Relaxed point defects in Cs2HfO3 (Cmcm)

Each is one defect in a periodic cell, named by the atoms that it adds and removes. Nearby atoms may have rearranged, and its site needn't be the most stable one. Unless it was free, the lattice is the bulk crystal's, which may come from another functional.

O in place of one Hf atom (Cs16Hf7O25, charge -3, atomic moments summing to 0.8 μB), loosely relaxed in r2SCAN:
48
Lattice="0 7.7375 -5.8928 0 7.7375 5.8928 11.3316 0 0" pbc="T T T"
Cs 7.95 8.747 -4.459
O 5.56 6.383 -4.429
Cs 3.369 8.715 -4.403
O 6.957 3.916 -2.941
O 4.36 11.443 -2.93
O 6.998 11.489 -2.945
O 9.853 7.499 -2.673
O 1.595 7.438 -2.607
O 11.269 12.874 -1.874
Cs 9.464 2.713 -1.614
Hf 5.665 3.188 -1.496
Hf 0.023 7.101 -1.468
Cs 9.552 10.426 -1.5
Cs 1.811 10.499 -1.455
Cs 3.914 6.591 -1.412
Cs 7.568 6.575 -1.402
Hf 5.692 10.913 -1.44
Cs 1.747 2.711 -1.296
O 5.763 9.02 -1.265
O 0.013 5.168 -1.167
O 1.559 14.986 -0.282
O 4.349 3.703 0.011
O 6.984 3.773 -0.007
O 4.347 11.534 0.008
O 6.975 11.641 0.001
O 9.978 7.816 0.067
O 1.292 7.928 0.095
O 10.899 2.419 0.878
Cs 9.582 5.102 1.445
Hf 5.66 4.335 1.479
Cs 1.925 5.308 1.503
O 5.58 6.239 1.484
Hf 11.253 8.53 1.483
Cs 3.747 8.88 1.524
Cs 7.489 8.857 1.454
O 11.126 10.463 1.453
Hf 5.635 12.222 1.473
Cs 9.522 12.983 1.465
Cs 1.758 12.894 1.574
O 0.603 2.758 1.67
O 9.958 7.808 2.866
O 1.27 7.979 2.93
O 4.333 11.558 2.948
O 5.743 9.034 4.218
Cs 7.561 6.555 4.296
Cs 3.909 6.57 4.421
Hf 0.004 7.047 4.418
O 9.816 7.43 5.601

O in place of one Hf atom (Cs16Hf7O25, charge +3, atomic moments summing to 0.8 μB), loosely relaxed in r2SCAN:
48
Lattice="0 7.7375 -5.8928 0 7.7375 5.8928 11.3316 0 0" pbc="T T T"
O 5.813 6.47 -4.378
Cs 7.625 8.94 -4.434
Cs 3.95 8.894 -4.333
O 0.046 8.534 -3.77
O 0.026 9.852 -3.832
O 4.38 3.934 -2.956
O 1.27 8.015 -2.893
O 10.181 7.987 -2.9
Cs 9.449 2.718 -1.617
Cs 1.914 2.679 -1.486
Hf 5.665 3.226 -1.491
Cs 7.457 6.633 -1.502
O 5.625 9.118 -1.454
Hf 5.668 11.027 -1.48
O 0.077 5.21 -1.417
Cs 3.901 6.609 -1.381
Hf 0.06 7.107 -1.362
Cs 1.895 10.62 -1.375
Cs 9.423 10.572 -1.4
O 10.04 7.754 -0.059
O 10.358 15.307 -0.103
O 4.345 3.814 -0.009
O 6.98 3.822 -0.021
O 1.359 7.762 -0.002
O 7.001 11.651 -0.012
O 4.38 11.751 -0.01
O 0.392 14.89 0.133
Cs 9.387 4.973 1.343
Hf 5.656 4.482 1.449
Cs 1.924 4.969 1.399
O 5.638 6.391 1.399
Hf 0.002 8.437 1.406
Cs 3.878 8.937 1.434
Cs 7.447 8.875 1.408
O 0.007 10.325 1.45
Hf 5.722 12.298 1.467
Cs 9.537 12.832 1.511
Cs 1.902 12.758 1.628
O 9.953 7.731 2.797
O 4.344 3.906 2.942
O 6.978 3.879 2.922
O 1.308 7.753 2.915
O 7.006 11.605 2.941
O 11.252 5.016 3.733
Hf 11.259 6.872 4.014
Cs 3.863 6.603 4.337
Cs 7.451 6.601 4.36
O 5.625 9.051 4.363

Cs in place of one O atom (Cs17Hf8O23, charge +1), loosely relaxed in r2SCAN:
48
Lattice="0 7.7375 -5.8928 0 7.7375 5.8928 11.3316 0 0" pbc="T T T"
Hf 11.292 7.837 -4.456
O 5.644 6.415 -4.434
Cs 3.744 8.917 -4.407
Cs 7.543 8.854 -4.438
O 4.352 11.525 -2.955
O 6.99 11.48 -2.954
O 1.3 7.491 -2.943
O 9.974 7.454 -2.939
O 0.022 12.88 -1.92
Cs 3.844 6.623 -1.674
Cs 1.916 2.682 -1.563
Cs 7.436 6.636 -1.629
Cs 9.422 2.693 -1.497
Hf 5.661 3.206 -1.501
Cs 9.448 10.452 -1.492
Hf 5.657 10.946 -1.468
Hf 11.311 7.008 -1.425
O 5.616 9.045 -1.385
Cs 1.887 10.431 -1.435
O 11.303 5.106 -1.172
O 1.306 15.242 -0.072
O 9.983 15.183 -0.083
O 6.989 3.745 -0.015
O 4.352 3.783 -0.012
O 1.31 7.795 -0.035
O 10.005 7.819 -0.036
O 4.349 11.617 -0.006
O 6.971 11.601 -0.005
Cs 0.124 3.802 1.408
Hf 0.003 8.443 1.426
Cs 3.903 9.018 1.438
O 0.027 10.342 1.368
Hf 5.689 4.366 1.461
Cs 8.789 5.664 1.464
Cs 2.698 5.805 1.51
O 5.743 6.276 1.454
Cs 7.474 8.964 1.452
Hf 5.664 12.244 1.462
Cs 1.868 12.598 1.452
Cs 9.448 12.558 1.465
O 10.011 7.847 2.911
O 1.315 7.863 2.919
O 4.349 11.604 2.926
O 6.972 11.608 2.932
Hf 11.327 7.034 4.291
O 5.648 9.042 4.311
Cs 7.449 6.624 4.56
Cs 3.875 6.656 4.645

Cs in place of one O atom (Cs17Hf8O23, charge +3), loosely relaxed in r2SCAN:
48
Lattice="0 7.7375 -5.8928 0 7.7375 5.8928 11.3316 0 0" pbc="T T T"
O 5.666 6.39 -4.49
Hf 11.33 7.84 -4.363
Cs 3.877 8.862 -4.432
Cs 7.451 8.857 -4.431
O 4.342 11.536 -2.996
O 6.992 11.534 -2.995
O 1.29 7.435 -2.907
O 10.036 7.458 -2.9
Cs 2.049 2.729 -1.679
Cs 9.28 2.719 -1.671
Cs 3.897 6.595 -1.608
Cs 7.433 6.597 -1.602
Hf 5.667 3.213 -1.512
O 5.663 9.04 -1.516
Cs 1.967 10.498 -1.455
Cs 9.368 10.499 -1.451
Hf 5.666 10.946 -1.526
Hf 11.329 7.01 -1.253
O 11.329 5.143 -0.7
O 4.343 3.814 -0.045
O 6.991 3.811 -0.045
O 1.307 7.891 -0.005
O 10.022 7.889 0.001
O 4.349 11.583 -0.047
O 6.985 11.58 -0.046
O 1.296 15.334 0.035
O 10.039 15.29 0.041
Cs 0.007 3.258 1.181
Hf 5.668 4.425 1.427
O 5.669 6.334 1.427
Cs 3.913 8.889 1.388
Cs 7.421 8.889 1.393
Hf 5.667 12.217 1.422
Cs 1.977 12.623 1.387
Cs 9.356 12.616 1.403
Cs 2.397 5.598 1.513
Cs 8.938 5.595 1.516
Hf 0.002 8.535 1.489
O 0.001 10.426 1.519
O 4.352 11.584 2.89
O 6.981 11.585 2.892
O 1.314 7.892 2.965
O 10.025 7.889 2.971
O 0.014 5.206 3.894
Hf 0.006 7.08 4.282
O 5.668 9.048 4.395
Cs 7.426 6.65 4.52
Cs 3.908 6.654 4.519

Cs in place of one O atom (Cs17Hf8O23, charge -1, atomic moments summing to 0.6 μB), loosely relaxed in r2SCAN:
48
Lattice="0 7.7375 -5.8928 0 7.7375 5.8928 11.3316 0 0" pbc="T T T"
Hf 0.004 7.863 -4.477
O 5.668 6.371 -4.43
Cs 3.774 8.943 -4.403
Cs 7.573 8.952 -4.398
O 1.328 7.466 -2.932
O 9.993 7.496 -2.942
O 4.365 11.555 -2.933
O 6.969 11.574 -2.93
O 0.031 12.861 -1.918
Cs 7.479 6.642 -1.651
Cs 3.838 6.635 -1.635
Cs 1.921 2.687 -1.455
Hf 5.665 3.221 -1.475
Hf 11.316 7.001 -1.457
Cs 1.888 10.441 -1.536
Cs 9.46 10.471 -1.536
Hf 5.669 10.956 -1.467
Cs 9.395 2.662 -1.446
O 5.666 9.048 -1.41
O 11.271 5.092 -1.326
O 10.009 15.148 -0.101
O 1.339 15.169 -0.103
O 4.362 3.829 -0.01
O 6.965 3.842 -0.012
O 1.321 7.771 -0.046
O 10.006 7.817 -0.049
O 4.357 11.598 -0.001
O 6.984 11.59 0.007
Cs 11.313 3.717 1.292
O 0.021 10.326 1.333
Hf 0.009 8.427 1.411
Cs 7.498 8.971 1.448
Hf 5.663 4.445 1.474
Cs 2.549 5.646 1.537
Cs 8.765 5.674 1.51
O 5.652 6.357 1.471
Cs 3.85 8.946 1.451
Hf 5.667 12.212 1.473
Cs 1.855 12.562 1.468
Cs 9.498 12.559 1.503
O 1.332 7.87 2.912
O 10.022 7.865 2.91
O 4.354 11.592 2.943
O 6.979 11.59 2.942
Hf 0.012 7.016 4.281
O 5.672 9.051 4.376
Cs 7.469 6.646 4.628
Cs 3.878 6.654 4.613

Cs in place of one O atom (Cs17Hf8O23, charge +2, atomic moments summing to 0.5 μB), relaxed in r2SCAN:
48
Lattice="0 7.7375 -5.8928 0 7.7375 5.8928 11.3316 0 0" pbc="T T T"
Hf 11.289 7.778 -4.452
O 5.644 6.403 -4.44
Cs 7.488 8.839 -4.441
Cs 3.801 8.893 -4.42
O 4.348 11.531 -2.961
O 6.994 11.492 -2.961
O 9.988 7.444 -2.94
O 1.29 7.497 -2.949
Cs 3.868 6.622 -1.653
Cs 1.965 2.709 -1.588
Cs 7.422 6.63 -1.613
Cs 9.377 2.714 -1.533
Hf 5.664 3.203 -1.494
Cs 9.396 10.466 -1.46
Hf 5.659 10.945 -1.48
Hf 11.319 7.028 -1.368
O 5.623 9.043 -1.424
Cs 1.945 10.453 -1.407
O 11.323 5.145 -0.993
O 9.994 15.163 -0.069
O 1.294 15.255 -0.062
O 4.35 3.787 -0.012
O 6.994 3.757 -0.014
O 1.31 7.858 -0.035
O 10.013 7.871 -0.034
O 4.348 11.603 -0.009
O 6.976 11.59 -0.01
Cs 0.11 3.612 1.433
Hf 0.005 8.506 1.434
Cs 3.922 8.962 1.445
O 0.026 10.402 1.4
Cs 1.929 12.61 1.45
Hf 5.684 4.383 1.459
Cs 2.578 5.736 1.479
Cs 8.853 5.651 1.454
O 5.721 6.292 1.453
Cs 7.457 8.937 1.453
Hf 5.664 12.23 1.458
Cs 9.391 12.562 1.458
O 1.314 7.894 2.92
O 10.018 7.886 2.917
O 4.35 11.593 2.924
O 6.977 11.595 2.929
O 0.027 5.168 3.84
Hf 11.33 7.045 4.245
O 5.652 9.038 4.35
Cs 7.432 6.62 4.53
Cs 3.885 6.646 4.589

Hf in place of one O atom (Cs16Hf9O23, charge +2, atomic moments summing to 1.3 μB), relaxed in r2SCAN:
48
Lattice="0 7.7375 -5.8928 0 7.7375 5.8928 11.3316 0 0" pbc="T T T"
O 1.305 7.73 -5.827
O 5.653 6.431 -4.528
Cs 3.829 8.93 -4.409
Cs 7.489 8.911 -4.389
Hf 11.308 8.055 -4.346
O 1.265 7.449 -2.87
O 10.025 7.514 -2.833
Cs 2.238 2.515 -1.778
Cs 9.097 2.504 -1.731
Cs 3.853 6.587 -1.625
Cs 7.455 6.597 -1.579
Hf 5.669 3.291 -1.518
O 5.661 9.064 -1.458
Cs 1.885 10.495 -1.523
Cs 9.465 10.5 -1.494
Hf 5.669 10.973 -1.512
O 0.073 12.952 -1.527
Hf 11.316 7.008 -1.313
O 11.319 5.001 -0.769
O 4.353 3.898 -0.051
O 4.349 11.615 -0.051
O 6.988 3.889 -0.047
O 1.289 7.787 -0.003
O 10.019 7.759 0.026
O 6.986 11.613 -0.046
O 10.018 15.33 0.087
Hf 0.041 3.475 0.412
Cs 7.428 8.849 1.302
Cs 3.912 8.85 1.264
Hf 5.672 4.476 1.436
Hf 5.665 12.26 1.409
Cs 1.882 12.637 1.352
Cs 9.432 12.624 1.405
O 5.672 6.383 1.467
Hf 11.325 8.416 1.524
Cs 9.041 5.414 1.65
Cs 2.329 5.461 1.64
O 11.315 10.307 1.559
O 4.356 3.833 2.905
O 6.985 3.834 2.91
O 4.358 11.647 2.882
O 6.978 11.654 2.888
O 1.318 7.79 2.971
O 10.022 7.771 2.991
Hf 0.015 7.107 4.426
O 5.67 9.124 4.394
Cs 3.911 6.68 4.548
Cs 7.435 6.668 4.546

Hf in place of one O atom (Cs16Hf9O23, charge -2, atomic moments summing to 0.9 μB), loosely relaxed in r2SCAN:
48
Lattice="0 7.7375 -5.8928 0 7.7375 5.8928 11.3316 0 0" pbc="T T T"
O 5.702 6.45 -4.503
Cs 3.728 8.971 -4.454
Cs 7.608 9.02 -4.461
Hf 0.003 8.104 -4.361
O 4.356 3.974 -3.025
O 10.028 7.417 -2.837
O 1.305 7.473 -2.81
Cs 9.257 2.529 -1.656
Cs 7.496 6.623 -1.692
Cs 9.578 10.615 -1.72
Cs 2.023 2.579 -1.619
Hf 5.637 3.281 -1.557
Cs 3.819 6.639 -1.574
Cs 1.815 10.474 -1.561
O 5.707 9.092 -1.469
Hf 5.676 11.001 -1.539
Hf 11.326 6.968 -1.318
O 0.092 12.875 -1.192
O 11.283 5.026 -0.799
O 4.339 3.889 -0.081
O 6.924 3.928 -0.102
O 4.366 11.639 -0.07
O 6.984 11.674 -0.088
O 10.049 7.854 0.018
O 1.334 7.748 0.054
O 9.988 15.222 0.069
O 1.376 15.26 0.086
Hf 11.247 3.422 0.68
Cs 7.525 8.93 1.25
Hf 5.629 4.522 1.394
O 5.593 6.43 1.411
Cs 3.827 8.897 1.381
Hf 5.674 12.285 1.39
Cs 1.85 12.618 1.398
Cs 9.536 12.562 1.373
Cs 8.977 5.474 1.454
Cs 2.235 5.336 1.568
Hf 0.036 8.343 1.571
O 0.079 10.24 1.676
O 6.961 11.624 2.843
O 4.358 3.841 2.891
O 6.948 3.898 2.874
O 1.355 7.707 3.023
O 10.044 7.692 3.005
O 5.617 9.109 4.323
Cs 3.846 6.671 4.499
Cs 7.502 6.711 4.506
Hf 0.035 7.028 4.523

Hf in place of one O atom (Cs16Hf9O23, charge -4, atomic moments summing to 1.3 μB), loosely relaxed in r2SCAN:
48
Lattice="0 7.7375 -5.8928 0 7.7375 5.8928 11.3316 0 0" pbc="T T T"
Hf 2.108 7.16 -5.024
Cs 7.87 9.12 -4.47
O 6.463 6.412 -4.441
Hf 11.135 8.538 -4.421
Cs 4.61 8.809 -4.369
O 6.964 3.929 -2.978
O 1.339 7.536 -3.034
O 9.993 7.687 -2.876
Cs 1.987 10.28 -1.851
Cs 9.564 2.887 -1.633
Hf 5.719 3.267 -1.52
Cs 3.693 6.47 -1.549
Cs 7.47 6.654 -1.515
Hf 0.018 7.033 -1.5
Hf 5.668 10.966 -1.465
O 10.352 13.087 -1.494
O 0.122 5.133 -1.353
O 5.672 9.051 -1.391
Cs 9.485 10.447 -1.376
Cs 1.973 2.638 -1.319
O 10.038 0.43 -0.163
O 4.393 3.947 -0.051
O 1.25 7.882 -0.089
O 7.016 3.918 -0.022
O 9.979 7.516 -0.005
O 4.349 11.533 -0.044
O 6.939 11.611 -0.016
Cs 3.841 8.814 1.367
O 10.746 10.199 1.39
Cs 1.713 11.887 1.396
Hf 5.619 12.402 1.434
Cs 9.407 12.909 1.37
Hf 5.685 4.513 1.453
Cs 1.761 5.01 1.498
Cs 9.38 5.071 1.543
O 5.81 6.42 1.473
Hf 11.152 8.334 1.474
Cs 7.515 8.958 1.495
O 10.984 2.719 1.738
O 4.369 3.893 2.921
O 6.986 3.853 2.93
O 1.185 7.731 2.887
O 9.883 7.81 2.918
O 4.38 11.539 2.925
Cs 3.953 6.589 4.253
Cs 7.603 6.631 4.436
O 5.837 9.105 4.379
Hf 11.293 7.01 4.512

Hf in place of one O atom (Cs16Hf9O23, charge +3, atomic moments summing to 0.6 μB), relaxed in r2SCAN:
48
Lattice="0 7.7375 -5.8928 0 7.7375 5.8928 11.3316 0 0" pbc="T T T"
O 5.65 6.478 -4.769
Cs 3.908 8.926 -4.459
Cs 7.392 8.928 -4.471
Hf 11.32 7.922 -3.931
O 4.374 4.03 -3.067
O 6.956 4.042 -3.062
O 1.29 7.139 -2.718
O 10.037 7.118 -2.717
Cs 2.226 2.965 -1.972
Cs 9.09 2.965 -1.934
Hf 5.665 3.362 -1.574
Cs 3.897 6.6 -1.522
Cs 7.442 6.601 -1.511
O 5.69 9.044 -1.485
Hf 5.668 10.952 -1.55
Cs 1.943 10.149 -1.449
Cs 9.333 10.108 -1.449
O 11.319 13.482 -1.169
Hf 0.005 6.534 -1.117
O 0.009 4.554 -0.533
O 4.341 3.92 -0.088
O 6.982 3.937 -0.088
O 4.346 11.587 -0.098
O 6.993 11.614 -0.104
O 1.293 7.415 0.108
O 10.046 7.414 0.109
O 1.248 1.026 0.236
Hf 0.012 2.544 0.176
O 10.075 1.061 0.273
Cs 9.47 12.613 1.047
Cs 1.911 12.671 1.031
O 0.026 10.17 1.104
Hf 5.668 12.316 1.316
Hf 5.661 4.498 1.42
Cs 3.916 8.81 1.362
Cs 7.396 8.793 1.406
Hf 0.005 8.321 1.468
O 5.64 6.403 1.557
Cs 2.036 5.116 1.864
Cs 9.321 5.1 1.872
O 4.353 3.795 2.861
O 6.98 3.821 2.864
O 1.325 7.936 3.045
O 10.013 7.957 3.05
O 5.687 9.194 4.238
Cs 3.959 6.741 4.396
Cs 7.418 6.703 4.43
Hf 0.004 7.602 4.48

Hf in place of one O atom (Cs16Hf9O23, charge +1, atomic moments summing to 1.7 μB), relaxed in r2SCAN:
48
Lattice="0 7.7375 -5.8928 0 7.7375 5.8928 11.3316 0 0" pbc="T T T"
O 5.661 6.419 -4.492
Hf 0.001 8.029 -4.37
Cs 3.809 8.938 -4.413
Cs 7.526 8.934 -4.405
O 1.288 7.462 -2.854
O 10.044 7.469 -2.85
Cs 2.149 2.553 -1.667
Cs 9.187 2.556 -1.663
Cs 3.855 6.597 -1.621
Cs 7.477 6.598 -1.607
Cs 1.858 10.524 -1.592
Cs 9.479 10.521 -1.581
Hf 5.667 3.261 -1.525
O 5.667 9.069 -1.463
Hf 5.668 10.978 -1.518
O 0.005 12.913 -1.548
Hf 0.001 7.003 -1.309
O 0.003 5.045 -0.743
O 4.358 3.878 -0.059
O 6.978 3.871 -0.058
O 4.35 11.618 -0.054
O 6.983 11.62 -0.052
O 1.3 7.826 0.01
O 10.029 7.816 0.014
O 1.319 15.296 0.065
O 10.014 15.292 0.067
Hf 0.006 3.476 0.542
Cs 3.879 8.884 1.305
Cs 7.456 8.885 1.315
Hf 5.67 4.476 1.421
O 5.673 6.384 1.431
Hf 5.665 12.249 1.414
Cs 1.88 12.597 1.382
Cs 9.447 12.602 1.388
Hf 11.33 8.434 1.531
Cs 2.346 5.494 1.584
Cs 8.995 5.486 1.593
O 11.324 10.326 1.603
O 4.361 3.842 2.901
O 6.976 3.839 2.902
O 4.355 11.623 2.882
O 6.977 11.626 2.882
O 1.313 7.793 2.985
O 10.018 7.792 2.989
Hf 0.001 7.069 4.425
O 5.662 9.093 4.382
Cs 3.886 6.67 4.547
Cs 7.444 6.675 4.547

Hf in place of one O atom (Cs16Hf9O23, charge -1, atomic moments summing to 0.4 μB), loosely relaxed in r2SCAN:
48
Lattice="0 7.7375 -5.8928 0 7.7375 5.8928 11.3316 0 0" pbc="T T T"
O 1.339 7.646 -5.804
O 5.68 6.432 -4.507
Cs 7.535 8.986 -4.477
Cs 3.726 8.965 -4.421
Hf 11.297 8.034 -4.334
O 1.278 7.448 -2.801
O 10.014 7.411 -2.821
Cs 9.617 10.685 -1.86
Cs 7.462 6.616 -1.723
Cs 9.233 2.542 -1.634
Cs 2.04 2.591 -1.603
Hf 5.639 3.265 -1.558
Cs 3.821 6.616 -1.562
O 5.695 9.08 -1.486
Cs 1.884 10.452 -1.522
Hf 5.687 10.989 -1.544
Hf 11.316 6.966 -1.286
O 0.19 12.893 -1.237
O 11.265 5.019 -0.743
O 4.337 3.875 -0.081
O 6.926 3.91 -0.105
O 4.371 11.617 -0.071
O 6.995 11.659 -0.091
O 10.053 7.881 0.02
O 1.329 7.746 0.056
O 9.994 15.194 0.077
Hf 11.231 3.483 0.684
Cs 7.53 8.957 1.222
Cs 9.528 12.514 1.341
Hf 5.63 4.502 1.391
Cs 8.896 5.563 1.425
O 5.604 6.41 1.405
Cs 3.862 8.871 1.397
Hf 5.672 12.266 1.388
Cs 1.867 12.623 1.401
Cs 2.265 5.373 1.603
Hf 0.043 8.369 1.575
O 0.092 10.263 1.68
O 6.964 11.607 2.841
O 4.365 3.836 2.894
O 6.96 3.875 2.862
O 4.353 11.68 2.863
O 1.36 7.74 3.029
O 10.056 7.707 3.012
O 5.624 9.093 4.337
Cs 3.851 6.667 4.533
Cs 7.483 6.701 4.497
Hf 0.047 7.044 4.507

Hf in place of one O atom (Cs16Hf9O23, charge -3, atomic moments summing to 0.5 μB), loosely relaxed in r2SCAN:
48
Lattice="0 7.7375 -5.8928 0 7.7375 5.8928 11.3316 0 0" pbc="T T T"
O 5.688 6.432 -4.501
Cs 7.659 9.052 -4.477
Hf 11.327 8.137 -4.392
Cs 3.702 8.986 -4.446
O 4.344 3.968 -3.014
O 10.018 7.405 -2.855
O 1.315 7.493 -2.806
Cs 7.482 6.646 -1.729
Cs 9.599 10.637 -1.747
Cs 1.961 2.597 -1.552
Cs 9.312 2.56 -1.604
Hf 5.633 3.273 -1.555
Cs 3.797 6.631 -1.554
O 5.679 9.091 -1.455
Cs 1.843 10.423 -1.535
Hf 5.676 11.002 -1.533
Hf 11.322 6.972 -1.343
O 0.185 12.859 -1.187
O 11.282 5.034 -0.814
O 4.328 3.893 -0.081
O 6.921 3.921 -0.103
O 4.36 11.636 -0.064
O 6.987 11.664 -0.079
O 10.05 7.874 0.003
O 10.004 15.179 0.039
O 1.385 15.289 0.041
O 1.336 7.739 0.057
Hf 11.232 3.388 0.767
Cs 7.556 8.934 1.269
Hf 5.622 4.515 1.4
Cs 8.967 5.471 1.396
O 5.593 6.425 1.419
Cs 3.833 8.891 1.439
Hf 5.665 12.271 1.397
Cs 9.542 12.608 1.384
Cs 1.829 12.656 1.396
Cs 2.188 5.279 1.563
Hf 0.036 8.344 1.563
O 0.063 10.245 1.673
O 6.96 11.613 2.849
O 4.355 3.86 2.906
O 6.948 3.899 2.878
O 1.368 7.709 3.002
O 10.044 7.683 2.99
O 5.603 9.101 4.292
Cs 3.841 6.652 4.489
Cs 7.509 6.715 4.478
Hf 0.054 7.009 4.507

Hf in place of one O atom (Cs16Hf9O23, charge -5, atomic moments summing to 0.6 μB), loosely relaxed in r2SCAN:
48
Lattice="0 7.7375 -5.8928 0 7.7375 5.8928 11.3316 0 0" pbc="T T T"
Hf 2.107 7.113 -5.071
O 6.435 6.396 -4.491
Cs 7.866 9.099 -4.517
Hf 11.169 8.526 -4.428
Cs 4.582 8.782 -4.362
O 6.978 3.964 -2.951
O 1.326 7.539 -3.022
O 6.999 11.566 -2.957
O 9.934 7.677 -2.909
Cs 1.988 10.26 -1.835
Cs 9.556 2.847 -1.659
Cs 3.606 6.461 -1.565
Hf 5.743 3.289 -1.491
Cs 7.453 6.663 -1.545
Hf 11.301 7.052 -1.54
Hf 5.666 10.954 -1.456
O 10.413 13.075 -1.519
O 0.026 5.146 -1.404
O 5.658 9.036 -1.403
Cs 9.491 10.458 -1.418
Cs 1.945 2.775 -1.25
O 10.03 0.405 -0.164
O 1.202 7.91 -0.117
O 4.418 3.958 -0.023
O 7.042 3.97 -0.008
O 9.927 7.535 -0.03
O 4.355 11.506 -0.024
O 6.944 11.566 0
Cs 9.411 12.915 1.348
Hf 11.111 8.34 1.446
O 10.724 10.218 1.383
Cs 1.723 11.929 1.357
Hf 5.622 12.373 1.445
Hf 5.706 4.529 1.481
Cs 9.441 5.057 1.53
O 5.838 6.434 1.533
Cs 3.765 8.785 1.476
Cs 7.472 8.96 1.506
Cs 1.806 5.034 1.57
O 11.089 2.726 1.711
O 1.151 7.677 2.803
O 4.377 3.887 2.928
O 9.852 7.825 2.898
O 4.396 11.499 2.943
Cs 4.019 6.589 4.376
Cs 7.643 6.599 4.41
O 5.957 9.134 4.436
Hf 0.003 7.036 4.509
